Relaxed point defects in INaBa2O6 (Fm-3m)

Each is one defect in a periodic cell, named by the atoms that it adds and removes. Nearby atoms may have rearranged, and its site needn't be the most stable one. Unless it was free, the lattice is the bulk crystal's, which may come from another functional.

I in place of one Ba atom (Ba11I7Na6O36, charge +3), loosely relaxed in r2SCAN+rVV10:
60
Lattice="8.3007 4.1503 -4.1503 4.1503 -8.3007 -4.1503 -4.1503 -4.1503 -8.3007" pbc="T T T"
Ba 6.004 -6.246 -14.492
O 8.531 -6.225 -12.983
O 6.486 -4.335 -12.579
O 2.255 -8.303 -12.534
I 4.113 -8.326 -12.468
O 6.007 -8.276 -12.486
O 4.119 -6.425 -12.48
Na 4.125 -4.176 -12.479
O 4.25 -1.802 -12.399
O 0.145 -10.551 -11.964
O 8.266 -4.48 -10.724
O 4.148 -8.302 -10.613
O -0.05 -4.186 -10.571
Ba 2.134 -6.254 -10.461
Ba 6.134 -6.303 -10.352
O 4.215 0.061 -10.365
Ba 6.215 -2.296 -10.343
Ba 1.993 -2.158 -10.31
I 1.445 -11 -10.188
O 0.05 -8.124 -10.226
O 4.168 -4.16 -10.195
O 6.227 0.243 -8.828
Na 4.122 -8.335 -8.395
I 0.036 -8.234 -8.398
O 0.025 -1.885 -8.383
O 8.106 -1.81 -8.43
O 1.874 -8.272 -8.278
O 8.322 -6.408 -8.269
O 4.128 -6.07 -8.329
O 2.256 -4.188 -8.342
I 4.131 -4.197 -8.309
O 6.016 -4.194 -8.295
Na 8.288 -4.164 -8.334
I -4.119 -4.127 -8.259
Na -0.004 -4.117 -8.304
O 10.657 -4.065 -8.26
O 4.15 -2.32 -8.295
O -0.091 -6.417 -8.161
Na 3.998 -0.165 -8.141
O -2.243 -4.006 -7.805
O 7.962 -0.032 -6.575
O 4.1 -4.228 -6.428
Ba 2.09 -6.161 -6.332
Ba 6.325 -6.129 -6.273
Ba 2.029 -2.025 -6.285
Ba 6.155 -2.165 -6.179
Ba 6.189 2.044 -6.206
O 0.17 -4.094 -6.073
O 8.314 -4.123 -6.07
O 4.206 0.075 -6.033
O 4.375 -8.09 -5.9
I 0.061 -4.111 -4.244
Na 4.182 -4.147 -4.163
O 4.135 -1.863 -4.202
O 2.273 0.009 -4.188
I 4.152 0.014 -4.154
O 0.039 -2.272 -4.122
O 6.03 0.018 -4.121
O 1.88 -4.24 -4.014
Ba 2.155 -2.052 -2.191

I in place of one Ba atom (Ba11I7Na6O36, charge +2, atomic moments summing to 0.9 μB), loosely relaxed in r2SCAN+rVV10:
60
Lattice="8.3007 4.1503 -4.1503 4.1503 -8.3007 -4.1503 -4.1503 -4.1503 -8.3007" pbc="T T T"
Ba 6.046 -6.251 -14.506
O 8.511 -6.136 -12.925
O 2.274 -8.287 -12.566
O 6.464 -4.331 -12.598
I 4.133 -8.318 -12.48
O 6.021 -8.277 -12.468
O 4.13 -6.423 -12.478
Na 4.124 -4.193 -12.497
O 4.219 -1.9 -12.536
O 0.206 -10.42 -11.824
O 8.23 -4.49 -10.706
O 4.144 -8.303 -10.623
O -0.07 -4.2 -10.556
Ba 2.131 -6.262 -10.446
Ba 6.137 -6.285 -10.365
Ba 6.204 -2.253 -10.352
I 1.419 -11.024 -10.333
Ba 2.013 -2.15 -10.315
O 0.069 -8.062 -10.216
O 4.179 -4.135 -10.192
O 4.226 0.072 -10.241
O 6.319 0.217 -8.77
I 0.027 -8.278 -8.392
Na 4.106 -8.347 -8.399
O 4.128 -6.064 -8.355
O 2.257 -4.184 -8.359
Na 8.263 -4.165 -8.356
O 10.553 -4.097 -8.402
O 0.044 -1.878 -8.406
O 8.11 -1.833 -8.445
I 4.129 -4.193 -8.307
O 6.011 -4.193 -8.273
Na 0.017 -4.129 -8.291
O 4.141 -2.32 -8.257
O 1.87 -8.226 -8.236
O 8.314 -6.412 -8.234
O -0.118 -6.442 -8.128
Na 4.038 -0.132 -8.105
O -2.122 -3.945 -7.675
O 7.958 -0.063 -6.556
O 4.085 -4.253 -6.425
Ba 2.039 -6.164 -6.339
Ba 6.313 -6.145 -6.263
Ba 2.023 -2.026 -6.267
Ba 6.163 2.021 -6.287
Ba 6.173 -2.151 -6.194
O 0.234 -4.082 -6.064
O 8.34 -4.118 -6.08
O 4.354 -8.11 -6.023
O 4.213 0.086 -6.011
I 0.019 -4.121 -4.238
Na 4.177 -4.122 -4.15
O 4.134 -1.863 -4.212
O 2.27 0.009 -4.197
I 8.251 4.097 -4.221
O 0.083 -2.276 -4.088
I 4.147 0.013 -4.137
O 6.022 0.011 -4.089
O 1.858 -4.261 -3.984
Ba 2.151 -2.102 -2.192

One Na vacancy (Ba26I13Na12O78, charge -1), relaxed in r2SCAN+rVV10:
129
Lattice="12.451 0 -4.1503 4.1503 -12.451 0 0 4.1503 -12.451" pbc="T T T"
O 12.451 -4.144 -14.729
O 8.3 0.005 -14.704
Ba 10.376 -6.223 -14.523
Ba 14.53 -6.223 -14.531
Ba 10.373 -2.073 -14.527
Ba 10.373 2.08 -14.531
O 12.446 -8.293 -14.329
O 12.447 0.001 -14.324
O 6.029 -8.304 -12.453
O 10.567 -8.297 -12.453
O 14.323 -8.297 -12.451
O 4.148 -6.422 -12.455
O 12.449 -6.416 -12.453
O 8.3 -6.035 -12.477
Na 4.153 -4.152 -12.453
O 6.418 -4.154 -12.479
I 8.3 -4.153 -12.471
O 10.182 -4.152 -12.475
Na 12.444 -4.148 -12.451
O 14.703 -4.149 -12.458
O 8.3 -2.271 -12.476
O 8.294 2.278 -12.452
Na 8.298 -8.302 -12.448
I 12.443 -8.292 -12.448
O 4.148 -1.883 -12.448
O 12.447 -1.879 -12.449
O 2.273 -0.004 -12.443
I 4.154 -0.007 -12.443
O 6.029 -0.002 -12.448
Na 8.298 -0.001 -12.445
O 10.566 0.004 -12.45
I 12.442 -0.003 -12.444
O 4.15 1.874 -12.447
O 12.443 1.878 -12.446
O 4.146 -8.303 -10.573
O 12.448 -8.297 -10.572
O 8.299 -4.154 -10.607
O 4.148 -0.002 -10.567
O 12.447 0.003 -10.568
Ba 14.526 -6.223 -10.377
Ba 2.078 -2.074 -10.374
Ba 2.07 2.081 -10.373
Ba 6.224 2.076 -10.374
Ba 10.374 2.072 -10.376
Ba 6.269 -6.182 -10.334
Ba 10.326 -6.179 -10.326
Ba 6.275 -2.123 -10.33
Ba 10.328 -2.124 -10.327
O 8.297 -8.327 -10.183
O 4.126 -4.15 -10.186
O 12.478 -4.149 -10.18
O 8.303 0.025 -10.182
O 12.457 -10.553 -8.301
Na 4.148 -8.297 -8.303
O 6.416 -8.323 -8.301
I 8.298 -8.32 -8.302
O 10.179 -8.327 -8.302
Na 12.451 -8.295 -8.303
O 14.729 -8.301 -8.307
O 8.298 -6.456 -8.302
O 4.122 -6.032 -8.305
O 12.476 -6.031 -8.298
I 4.13 -4.15 -8.304
O 5.994 -4.151 -8.304
O 10.606 -4.149 -8.298
I 12.471 -4.15 -8.298
O 4.125 -2.268 -8.304
O 12.478 -2.268 -8.297
O 8.303 -1.844 -8.3
O 1.872 0.001 -8.295
Na 4.15 -0.005 -8.298
O 6.421 0.027 -8.3
I 8.303 0.02 -8.3
O 10.185 0.023 -8.3
Na 12.453 -0.003 -8.299
O 4.143 2.253 -8.3
O 8.298 -8.325 -6.42
O 4.123 -4.151 -6.422
O 12.475 -4.15 -6.416
O 8.304 0.027 -6.419
Ba 6.272 -6.176 -6.275
Ba 10.325 -6.177 -6.272
Ba 6.275 -2.121 -6.275
Ba 10.332 -2.117 -6.268
Ba 6.227 -10.372 -6.225
Ba 10.377 -10.376 -6.228
Ba 14.531 -10.38 -6.228
Ba 14.523 -6.226 -6.227
Ba 2.074 -2.077 -6.224
O 4.153 -8.302 -6.034
O 12.453 -8.299 -6.035
O 8.301 -4.145 -5.995
O 4.153 -0.002 -6.03
O 12.454 0.003 -6.029
O 4.158 -10.178 -4.155
O 12.45 -10.174 -4.155
I 4.158 -8.297 -4.158
O 6.034 -8.303 -4.152
Na 8.303 -8.299 -4.157
O 10.571 -8.298 -4.154
I 12.447 -8.293 -4.159
O 14.328 -8.296 -4.158
O 4.154 -6.421 -4.153
O 12.453 -6.417 -4.153
Na 4.156 -4.152 -4.151
O 2.277 -0.002 -4.151
I 4.158 -0.007 -4.154
Na 8.302 0.002 -4.153
O 8.307 -10.578 -4.149
O 8.301 -6.028 -4.126
O 1.898 -4.15 -4.144
O 6.419 -4.147 -4.126
I 8.301 -4.147 -4.131
O 10.182 -4.146 -4.124
Na 12.448 -4.148 -4.149
O 8.301 -2.265 -4.124
O 4.152 -1.883 -4.148
O 12.453 -1.878 -4.147
O 6.034 -0.002 -4.148
O 10.572 0.004 -4.149
O 4.154 -8.3 -2.277
O 4.155 -0.007 -2.273
Ba 6.228 -10.38 -2.071
Ba 6.227 -6.227 -2.075
Ba 2.07 -2.077 -2.071
Ba 6.225 -2.076 -2.078
O 8.301 -8.305 -1.898
O 4.15 -4.156 -1.872
I 0 0 0

Na in place of one Ba atom (Ba25I13Na14O78, charge -1), relaxed in r2SCAN+rVV10:
130
Lattice="12.451 0 -4.1503 4.1503 -12.451 0 0 4.1503 -12.451" pbc="T T T"
O 12.464 -4.146 -14.726
O 8.302 0.006 -14.731
Ba 10.379 -6.214 -14.52
Ba 14.555 -6.223 -14.527
Ba 10.376 -2.075 -14.524
Ba 10.382 2.085 -14.534
O 12.454 -8.3 -14.332
O 12.458 0.011 -14.331
O 6.023 -8.338 -12.49
O 10.574 -8.302 -12.456
I 12.452 -8.297 -12.453
O 14.333 -8.298 -12.453
O 4.158 -6.423 -12.455
O 12.454 -6.421 -12.454
O 8.35 -6.012 -12.495
O 14.722 -4.155 -12.463
O 6.438 -4.126 -12.476
I 8.308 -4.146 -12.456
O 10.197 -4.123 -12.478
Na 12.458 -4.147 -12.451
O 8.313 -2.256 -12.475
O 4.151 -1.878 -12.454
O 12.461 -1.868 -12.453
O 2.276 0.004 -12.455
I 4.154 0.002 -12.451
O 6.032 0.001 -12.456
Na 8.306 0.003 -12.457
O 10.58 0.01 -12.454
I 12.46 0.012 -12.454
O 4.157 1.882 -12.454
O 12.455 1.89 -12.452
O 8.305 2.274 -12.454
I 4.156 -8.295 -12.448
Na 8.267 -8.259 -12.411
Na 4.183 -4.168 -12.433
O 4.158 -8.299 -10.576
O 12.455 -8.302 -10.575
O 8.35 -4.106 -10.591
O 4.155 0.002 -10.575
O 12.457 0.01 -10.575
Na 5.863 -6.246 -10.37
Ba 10.31 -6.226 -10.378
Ba 14.527 -6.221 -10.383
Ba 2.088 -2.068 -10.373
Ba 6.237 -2.13 -10.384
Ba 10.377 -2.08 -10.389
Ba 2.088 2.133 -10.375
Ba 6.224 2.076 -10.369
Ba 10.384 2.08 -10.381
O 8.351 -8.34 -10.165
O 4.157 -4.145 -10.179
O 12.454 -4.148 -10.18
O 8.309 -0.003 -10.184
O 12.46 -10.577 -8.305
Na 4.179 -8.278 -8.32
O 6.437 -8.315 -8.285
I 8.307 -8.301 -8.299
O 10.195 -8.327 -8.274
Na 12.456 -8.303 -8.306
O 14.728 -8.3 -8.304
O 8.352 -6.436 -8.261
O 4.156 -6.024 -8.304
O 12.452 -6.03 -8.301
I 4.157 -4.152 -8.308
Na 8.27 -4.189 -8.345
I 12.451 -4.153 -8.303
O 6.023 -4.111 -8.264
O 10.573 -4.148 -8.301
O 4.129 -2.266 -8.3
O 12.456 -2.273 -8.302
O 8.309 -1.883 -8.303
O 1.885 0.011 -8.3
Na 4.159 0.004 -8.302
O 6.43 -0.004 -8.303
I 8.307 -0.005 -8.307
O 10.186 -0.002 -8.306
Na 12.458 0.001 -8.301
O 4.158 2.261 -8.281
O 8.309 -8.318 -6.409
O 12.454 -4.152 -6.424
O 4.126 -4.149 -6.423
O 8.309 -0.003 -6.427
Ba 6.234 -6.226 -6.283
Ba 6.241 -10.367 -6.223
Ba 10.377 -10.37 -6.231
Ba 14.538 -10.38 -6.225
Ba 10.375 -6.234 -6.234
Ba 14.536 -6.226 -6.226
Ba 2.083 -2.077 -6.23
Ba 6.223 -2.08 -6.234
Ba 10.379 -2.075 -6.23
O 4.154 -8.301 -6.033
O 12.467 -8.298 -6.03
O 8.305 -4.144 -6.037
O 4.154 -0.002 -6.022
O 12.428 0 -6.033
O 4.152 -10.178 -4.152
O 12.464 -10.176 -4.154
I 4.157 -8.3 -4.153
O 6.033 -8.3 -4.152
O 10.586 -8.297 -4.153
I 12.465 -8.298 -4.152
O 14.344 -8.299 -4.152
O 4.152 -6.422 -4.154
O 12.467 -6.419 -4.153
O 8.304 -6.023 -4.157
O 1.879 -4.154 -4.152
Na 4.149 -4.153 -4.156
O 6.424 -4.143 -4.159
I 8.302 -4.146 -4.159
O 10.181 -4.146 -4.155
O 8.303 -2.267 -4.157
O 12.427 -1.879 -4.152
Na 8.303 0.004 -4.153
O 8.307 -10.574 -4.144
Na 8.306 -8.296 -4.147
Na 12.454 -4.146 -4.149
O 4.153 -1.88 -4.145
O 2.277 -0.002 -4.143
I 4.154 0 -4.142
O 6.033 -0.002 -4.145
O 10.571 0.012 -4.142
O 4.152 -8.298 -2.273
O 4.156 -0.004 -2.264
Ba 6.237 -6.228 -2.079
Ba 2.072 -2.07 -2.068
Ba 6.224 -2.069 -2.07
Ba 6.236 -10.371 -2.021
O 8.313 -8.279 -1.894
O 4.152 -4.148 -1.881
